Relaxed structures: Pm-3m SrTiO3(100) on P21/m Bi2In4S9(001)

3 cells of SrTiO3(100) on 1 of Bi2In4S9(001), with [010] along [010]; the film is strained by +0.6% and −5.0% in the plane and +1.6% along its normal. The learned potential PET-MAD placed the film on the substrate, for up to three pairs of terminations. DFT then relaxed up to 6 Å on each side of the interface, with the rest of the substrate held and the rest of the film rigid, and the same atoms of each slab alone.

The interface (8 Bi, 16 In, 45 O, 36 S, 15 Sr and 15 Ti atoms), relaxed in r2SCAN+rVV10:
135
Lattice="3.9248 0 0 0 11.127 0 0 0 64" pbc="T T F"
S 2.253 0.038 6.546
In 1.527 2.415 6.993
S 3.44 3.932 6.969
In 0.333 10.594 8.196
S 0.827 8.088 8.305
S 0.979 1.736 9.338
In 3.086 3.481 9.814
Bi 2.799 7.756 10.148
S 2.897 10.298 10.38
S 1.104 5.033 10.505
S 2.944 2.372 12.121
S 0.981 8.262 12.464
Bi 0.981 10.908 12.639
In 0.981 3.938 12.944
S 2.944 5.41 13.968
In 2.944 7.962 14.356
S 2.944 10.596 14.44
S 0.981 2.639 15.293
S 0.981 7.976 15.963
In 2.944 3.929 16.082
Bi 0.981 10.96 17.836
S 2.944 1.674 18.181
S 2.944 5.205 18.166
In 0.981 6.854 18.209
S 2.944 8.853 18.558
S 0.981 10.969 20.424
In 2.944 1.841 20.774
S 0.981 3.49 20.816
S 0.981 7.021 20.802
Bi 2.944 8.863 21.147
In 0.981 4.766 22.901
S 2.944 0.719 23.02
S 2.944 6.057 23.69
S 0.981 9.226 24.543
In 0.981 0.733 24.627
S 0.981 3.285 25.014
In 2.944 4.758 26.039
Bi 2.944 8.914 26.344
S 2.944 0.433 26.519
S 0.981 6.323 26.861
S 2.944 3.588 28.32
S 0.981 9.478 28.662
Bi 0.981 0.997 28.837
In 0.981 5.153 29.143
S 2.944 6.626 30.167
S 2.944 0.685 30.638
In 2.944 9.178 30.555
S 0.981 3.854 31.491
S 0.981 9.192 32.161
In 2.944 5.145 32.28
Bi 0.982 0.828 34.148
S 2.944 2.725 34.208
S 2.913 6.381 34.386
In 0.949 8.043 34.412
S 2.945 9.988 34.837
In 2.838 3.092 36.691
S 1.043 1.122 36.841
S 0.964 8.077 37.048
S 0.864 4.6 37.123
Bi 2.841 9.876 37.572
O 1.004 10.081 39.304
Ti 0.77 4.5 39.582
O 2.926 0.734 39.735
O 0.986 2.631 39.701
O 2.915 4.496 39.728
O 2.92 8.319 39.695
Ti 0.843 0.804 39.766
O 0.966 6.37 39.843
Ti 0.861 8.175 39.756
O 0.928 0.692 41.624
Sr 2.822 2.68 41.566
Sr 2.837 6.309 41.582
O 0.926 8.359 41.622
O 0.918 4.46 41.667
Sr 2.841 10.071 41.674
O 2.92 0.787 43.621
O 1.019 2.629 43.614
Ti 0.855 4.497 43.572
O 2.915 4.506 43.635
O 1.011 6.374 43.57
O 2.92 8.217 43.621
Ti 0.85 0.796 43.661
Ti 0.852 8.211 43.653
O 1.02 10.068 43.668
O 0.901 0.793 45.6
Sr 2.863 2.647 45.6
O 0.901 4.502 45.6
Sr 2.863 6.356 45.6
O 0.901 8.211 45.6
Sr 2.863 10.065 45.6
Ti 0.901 0.793 47.584
O 2.863 0.793 47.584
O 0.901 2.647 47.584
Ti 0.901 4.502 47.584
O 2.863 4.502 47.584
O 0.901 6.356 47.584
Ti 0.901 8.211 47.584
O 2.863 8.211 47.584
O 0.901 10.065 47.584
O 0.901 0.793 49.566
Sr 2.863 2.647 49.566
O 0.901 4.502 49.566
Sr 2.863 6.356 49.566
O 0.901 8.211 49.566
Sr 2.863 10.065 49.566
Ti 0.901 0.793 51.549
O 2.863 0.793 51.549
O 0.901 2.647 51.549
Ti 0.901 4.502 51.549
O 2.863 4.502 51.549
O 0.901 6.356 51.549
Ti 0.901 8.211 51.549
O 2.863 8.211 51.549
O 0.901 10.065 51.549
O 0.899 0.793 53.513
Sr 2.867 2.647 53.482
O 0.899 4.502 53.513
Sr 2.867 6.355 53.482
O 0.899 8.211 53.513
Sr 2.867 10.065 53.482
Ti 0.913 0.792 55.545
O 2.852 0.792 55.517
O 0.875 2.647 55.487
Ti 0.913 4.501 55.545
O 2.852 4.501 55.517
O 0.875 6.355 55.487
Ti 0.913 8.21 55.545
O 2.852 8.21 55.517
O 0.875 10.065 55.487
Sr 2.872 2.648 57.304
Sr 2.872 6.357 57.304
Sr 2.872 10.066 57.304
O 0.896 0.792 57.479
O 0.896 4.501 57.479
O 0.896 8.21 57.479

The strained slab of Pm-3m SrTiO3(100) alone (45 O, 15 Sr and 15 Ti atoms), relaxed in r2SCAN+rVV10:
75
Lattice="3.9248 0 0 0 11.127 0 0 0 32" pbc="T T F"
O 0.987 2.654 7.005
O 0.987 6.363 7.005
O 0.987 10.072 7.005
Ti 0.816 0.799 7.283
O 2.926 0.8 7.335
Ti 0.816 4.508 7.283
O 2.926 4.508 7.335
Ti 0.816 8.217 7.283
O 2.926 8.217 7.335
Sr 2.811 2.654 9.089
Sr 2.811 6.363 9.089
Sr 2.811 10.072 9.089
O 0.923 0.799 9.161
O 0.924 4.508 9.161
O 0.923 8.217 9.161
O 1.016 2.654 11.134
O 1.016 6.363 11.134
O 1.016 10.072 11.134
Ti 0.837 0.799 11.158
O 2.915 0.799 11.161
Ti 0.837 4.508 11.158
O 2.915 4.508 11.161
Ti 0.837 8.217 11.158
O 2.915 8.217 11.161
O 0.893 0.799 13.121
Sr 2.855 2.654 13.121
O 0.893 4.508 13.121
Sr 2.855 6.363 13.121
O 0.893 8.217 13.121
Sr 2.855 10.072 13.121
Ti 0.893 0.799 15.104
O 2.855 0.799 15.104
O 0.893 2.654 15.104
Ti 0.893 4.508 15.104
O 2.855 4.508 15.104
O 0.893 6.363 15.104
Ti 0.893 8.217 15.104
O 2.855 8.217 15.104
O 0.893 10.072 15.104
O 0.893 0.799 17.087
Sr 2.855 2.654 17.087
O 0.893 4.508 17.087
Sr 2.855 6.363 17.087
O 0.893 8.217 17.087
Sr 2.855 10.072 17.087
Ti 0.893 0.799 19.07
O 2.855 0.799 19.07
O 0.893 2.654 19.07
Ti 0.893 4.508 19.07
O 2.855 4.508 19.07
O 0.893 6.363 19.07
Ti 0.893 8.217 19.07
O 2.855 8.217 19.07
O 0.893 10.072 19.07
O 0.891 0.799 21.034
Sr 2.859 2.653 21.003
O 0.891 4.508 21.034
Sr 2.859 6.362 21.003
O 0.891 8.217 21.034
Sr 2.859 10.071 21.003
O 2.844 0.798 23.038
O 0.868 2.653 23.008
O 2.844 4.507 23.038
O 0.868 6.362 23.008
O 2.844 8.216 23.038
O 0.868 10.071 23.008
Ti 0.905 0.799 23.066
Ti 0.905 4.508 23.066
Ti 0.905 8.217 23.066
Sr 2.864 2.655 24.825
Sr 2.864 6.364 24.825
Sr 2.864 10.072 24.825
O 0.888 0.798 25
O 0.888 4.507 25
O 0.888 8.216 25

The interface (8 Bi, 16 In, 45 O, 36 S, 15 Sr and 15 Ti atoms), relaxed in r2SCAN+rVV10:
135
Lattice="3.9248 0 0 0 11.127 0 0 0 64.8" pbc="T T F"
S 2.934 2.212 6.781
S 0.987 8.761 7.296
In 0.974 3.622 7.663
S 2.939 5.414 8.079
Bi 0.988 0.069 8.196
In 2.947 7.975 8.897
S 2.95 10.498 9.856
S 0.979 2.996 10.14
S 0.984 7.207 10.446
In 2.941 4.548 10.524
Bi 0.981 10.96 12.57
S 2.944 1.674 12.916
S 2.944 5.205 12.901
In 0.981 6.854 12.943
S 2.944 8.853 13.293
S 0.981 10.969 15.159
In 2.944 1.841 15.509
S 0.981 7.021 15.536
S 0.981 3.49 15.551
Bi 2.944 8.863 15.882
In 0.981 4.766 17.635
S 2.944 0.719 17.754
S 2.944 6.057 18.424
S 0.981 9.226 19.277
In 0.981 0.733 19.361
S 0.981 3.285 19.749
In 2.944 4.758 20.773
Bi 2.944 8.914 21.078
S 2.944 0.433 21.254
S 0.981 6.323 21.596
S 2.944 3.588 23.054
S 0.981 9.478 23.396
Bi 0.981 0.997 23.572
In 0.981 5.153 23.877
S 2.944 6.626 24.901
In 2.944 9.178 25.289
S 2.944 0.685 25.373
S 0.981 3.854 26.226
S 0.981 9.192 26.896
In 2.944 5.145 27.015
Bi 0.981 1.049 28.769
S 2.944 2.89 29.114
S 2.944 6.421 29.099
In 0.981 8.07 29.142
S 2.944 10.069 29.491
S 0.981 1.058 31.357
In 2.944 3.057 31.707
S 0.981 4.706 31.749
S 0.981 8.237 31.734
Bi 2.944 10.078 32.08
In 0.996 5.233 34.199
S 2.943 2.867 34.289
S 0.984 10.706 34.544
S 2.958 6.683 34.766
In 0.983 1.888 35.773
Bi 2.946 9.627 36.067
S 0.991 4.346 36.885
S 2.945 0.861 37.298
S 0.991 7.963 37.336
In 2.957 6.083 37.411
O 2.964 5.994 39.518
Sr 0.99 0.518 39.949
O 2.98 2.315 40.049
Sr 1.001 4.221 40.054
O 2.976 9.896 40.054
Sr 1.016 7.934 40.177
O 3.008 7.893 41.844
Ti 2.949 2.356 41.883
O 3.018 4.261 41.87
O 1.031 6.066 41.915
Ti 2.961 9.821 41.895
O 1.029 2.385 41.987
O 1.027 9.776 42.008
O 3.015 0.521 42.146
Ti 2.94 6.07 42.118
O 2.971 6.086 43.944
Sr 1.01 0.522 43.967
O 2.974 2.45 44.012
Sr 0.998 4.126 44.003
Sr 1.001 8.032 44.017
O 2.974 9.709 44.009
O 2.971 0.517 45.963
O 1.008 2.372 45.963
Ti 2.971 2.372 45.963
O 2.971 4.226 45.963
O 1.008 6.081 45.963
Ti 2.971 6.081 45.963
O 2.971 7.935 45.963
O 1.008 9.79 45.963
Ti 2.971 9.79 45.963
Sr 1.008 0.517 47.946
O 2.971 2.372 47.946
Sr 1.008 4.226 47.946
O 2.971 6.081 47.946
Sr 1.008 7.935 47.946
O 2.971 9.79 47.946
O 2.971 0.517 49.929
O 1.008 2.372 49.929
Ti 2.971 2.372 49.929
O 2.971 4.226 49.929
O 1.008 6.081 49.929
Ti 2.971 6.081 49.929
O 2.971 7.935 49.929
O 1.008 9.79 49.929
Ti 2.971 9.79 49.929
Sr 1.008 0.517 51.911
O 2.971 2.372 51.911
Sr 1.008 4.226 51.911
O 2.971 6.081 51.911
Sr 1.008 7.935 51.911
O 2.971 9.79 51.911
O 3.099 0.517 53.897
O 1.073 2.371 53.876
Ti 2.91 2.373 53.87
O 3.099 4.226 53.897
O 1.073 6.08 53.876
Ti 2.91 6.082 53.87
O 3.099 7.935 53.897
O 1.073 9.789 53.876
Ti 2.91 9.791 53.87
Sr 0.966 0.518 55.935
O 3.003 2.371 55.867
Sr 0.966 4.227 55.935
O 3.003 6.08 55.867
Sr 0.966 7.936 55.935
O 3.003 9.789 55.867
O 1.078 2.373 57.708
Ti 2.893 2.373 57.741
O 1.078 6.081 57.708
Ti 2.893 6.082 57.741
O 1.078 9.79 57.708
Ti 2.893 9.791 57.741
O 3.066 0.516 58.029
O 3.066 4.225 58.029
O 3.066 7.934 58.029

The strained slab of Pm-3m SrTiO3(100) alone (45 O, 15 Sr and 15 Ti atoms), relaxed in r2SCAN+rVV10:
75
Lattice="3.9248 0 0 0 11.127 0 0 0 32" pbc="T T F"
O 2.989 2.365 6.995
O 2.989 6.075 6.995
O 2.989 9.786 6.995
Sr 0.996 0.512 7.17
Sr 0.995 4.223 7.17
Sr 0.997 7.929 7.171
Ti 2.945 2.366 8.933
Ti 2.945 6.075 8.935
Ti 2.948 9.785 8.933
O 3.051 0.512 8.991
O 1.046 2.366 8.964
O 3.052 4.221 8.988
O 1.046 6.075 8.965
O 3.051 7.93 8.987
O 1.046 9.784 8.964
Sr 1.004 0.512 10.996
O 2.981 2.367 10.961
Sr 1.003 4.22 10.997
O 2.982 6.076 10.961
Sr 1.004 7.93 10.997
O 2.982 9.783 10.961
O 2.976 0.512 12.932
O 1.014 2.366 12.932
Ti 2.976 2.366 12.932
O 2.976 4.221 12.932
O 1.014 6.075 12.932
Ti 2.976 6.075 12.932
O 2.976 7.93 12.932
O 1.014 9.784 12.932
Ti 2.976 9.784 12.932
Sr 1.014 0.512 14.915
O 2.976 2.366 14.915
Sr 1.014 4.221 14.915
O 2.976 6.075 14.915
Sr 1.014 7.93 14.915
O 2.976 9.784 14.915
O 2.976 0.512 16.898
O 1.014 2.366 16.898
Ti 2.976 2.366 16.898
O 2.976 4.221 16.898
O 1.014 6.075 16.898
Ti 2.976 6.075 16.898
O 2.976 7.93 16.898
O 1.014 9.784 16.898
Ti 2.976 9.784 16.898
Sr 1.014 0.512 18.881
O 2.976 2.366 18.881
Sr 1.014 4.221 18.881
O 2.976 6.075 18.881
Sr 1.014 7.93 18.881
O 2.976 9.784 18.881
O 1.078 2.366 20.846
Ti 2.916 2.367 20.84
O 1.078 6.075 20.846
Ti 2.916 6.076 20.84
O 1.078 9.784 20.846
Ti 2.916 9.785 20.84
O 3.105 0.511 20.866
O 3.105 4.22 20.866
O 3.105 7.929 20.866
O 3.009 2.365 22.836
O 3.009 6.074 22.836
O 3.009 9.783 22.836
Sr 0.972 0.512 22.904
Sr 0.972 4.221 22.904
Sr 0.972 7.93 22.904
O 1.084 2.367 24.677
Ti 2.899 2.367 24.711
O 1.084 6.076 24.677
Ti 2.899 6.076 24.711
O 1.084 9.785 24.677
Ti 2.899 9.785 24.711
O 3.071 0.511 24.998
O 3.071 4.22 24.998
O 3.071 7.929 24.998

The interface (8 Bi, 16 In, 45 O, 36 S, 15 Sr and 15 Ti atoms), relaxed in r2SCAN+rVV10:
135
Lattice="3.9248 0 0 0 11.127 0 0 0 64.8" pbc="T T F"
S 2.253 0.038 6.688
In 1.527 2.415 7.134
S 3.44 3.932 7.11
In 0.333 10.594 8.337
S 0.827 8.088 8.446
S 0.979 1.736 9.479
In 3.086 3.481 9.955
Bi 2.799 7.756 10.289
S 2.897 10.298 10.521
S 1.104 5.033 10.646
S 2.944 2.372 12.263
S 0.981 8.262 12.605
Bi 0.981 10.908 12.78
In 0.981 3.938 13.085
S 2.944 5.41 14.109
In 2.944 7.962 14.497
S 2.944 10.596 14.581
S 0.981 2.639 15.434
S 0.981 7.976 16.104
In 2.944 3.929 16.223
Bi 0.981 10.96 17.977
S 2.944 1.674 18.322
S 2.944 5.205 18.308
In 0.981 6.854 18.35
S 2.944 8.853 18.7
S 0.981 10.969 20.565
In 2.944 1.841 20.915
S 0.981 7.021 20.942
S 0.981 3.49 20.957
Bi 2.944 8.863 21.288
In 0.981 4.766 23.042
S 2.944 0.719 23.161
S 2.944 6.057 23.831
S 0.981 9.226 24.684
In 0.981 0.733 24.768
S 0.981 3.285 25.155
In 2.944 4.758 26.18
Bi 2.944 8.914 26.485
S 2.944 0.433 26.66
S 0.981 6.323 27.002
S 2.944 3.588 28.461
S 0.981 9.478 28.803
Bi 0.981 0.997 28.978
In 0.981 5.153 29.284
S 2.944 6.626 30.308
In 2.944 9.178 30.696
S 2.944 0.685 30.779
S 0.981 3.854 31.632
S 0.981 9.192 32.302
In 2.944 5.145 32.421
Bi 0.974 0.837 34.304
S 2.938 2.718 34.375
S 2.971 6.381 34.54
In 1.004 8.043 34.565
S 2.921 9.969 34.872
In 3.194 3.226 36.833
S 0.872 1.108 37.031
S 1.24 4.633 37.297
S 0.93 8.138 37.261
Bi 2.986 9.979 37.607
O 3.101 9.981 39.917
O 3.095 2.638 40.144
Sr 1.104 4.469 40.224
O 3.088 6.252 40.223
Sr 1.105 0.781 40.254
Sr 1.1 8.077 40.282
O 3.143 0.712 42.013
Ti 3.057 2.6 42.035
O 1.15 10.01 42.045
O 1.146 2.568 42.113
Ti 3.058 6.279 42.074
O 3.142 8.17 42.077
O 3.139 4.431 42.239
O 1.142 6.302 42.167
Ti 3.036 10.003 42.17
Sr 1.105 0.789 44.13
O 3.084 2.522 44.118
Sr 1.114 4.436 44.118
O 3.084 6.343 44.142
Sr 1.106 8.093 44.138
O 3.082 10.02 44.063
O 3.079 0.731 46.081
O 1.116 2.586 46.081
Ti 3.079 2.586 46.081
O 3.079 4.44 46.081
O 1.116 6.295 46.081
Ti 3.079 6.295 46.081
O 3.079 8.149 46.081
O 1.116 10.004 46.081
Ti 3.079 10.004 46.081
Sr 1.116 0.731 48.064
O 3.079 2.586 48.064
Sr 1.116 4.44 48.064
O 3.079 6.295 48.064
Sr 1.116 8.149 48.064
O 3.079 10.004 48.064
O 3.079 0.731 50.047
O 1.116 2.586 50.047
Ti 3.079 2.586 50.047
O 3.079 4.44 50.047
O 1.116 6.295 50.047
Ti 3.079 6.295 50.047
O 3.079 8.149 50.047
O 1.116 10.004 50.047
Ti 3.079 10.004 50.047
Sr 1.116 0.731 52.03
O 3.079 2.586 52.03
Sr 1.116 4.44 52.03
O 3.079 6.295 52.03
Sr 1.116 8.149 52.03
O 3.079 10.004 52.03
O 3.207 0.731 54.016
O 1.181 2.585 53.995
Ti 3.018 2.587 53.989
O 3.207 4.44 54.016
O 1.181 6.294 53.995
Ti 3.018 6.296 53.989
O 3.207 8.149 54.016
O 1.181 10.003 53.995
Ti 3.018 10.005 53.989
O 3.111 2.585 55.985
O 3.111 6.294 55.985
O 3.111 10.003 55.985
Sr 1.074 0.732 56.054
Sr 1.074 4.441 56.054
Sr 1.074 8.15 56.054
O 1.186 2.587 57.826
O 1.186 6.295 57.826
O 1.186 10.005 57.826
Ti 3.001 2.587 57.86
Ti 3.001 6.296 57.86
Ti 3.001 10.005 57.86
O 3.174 0.73 58.148
O 3.174 4.439 58.148
O 3.174 8.148 58.148
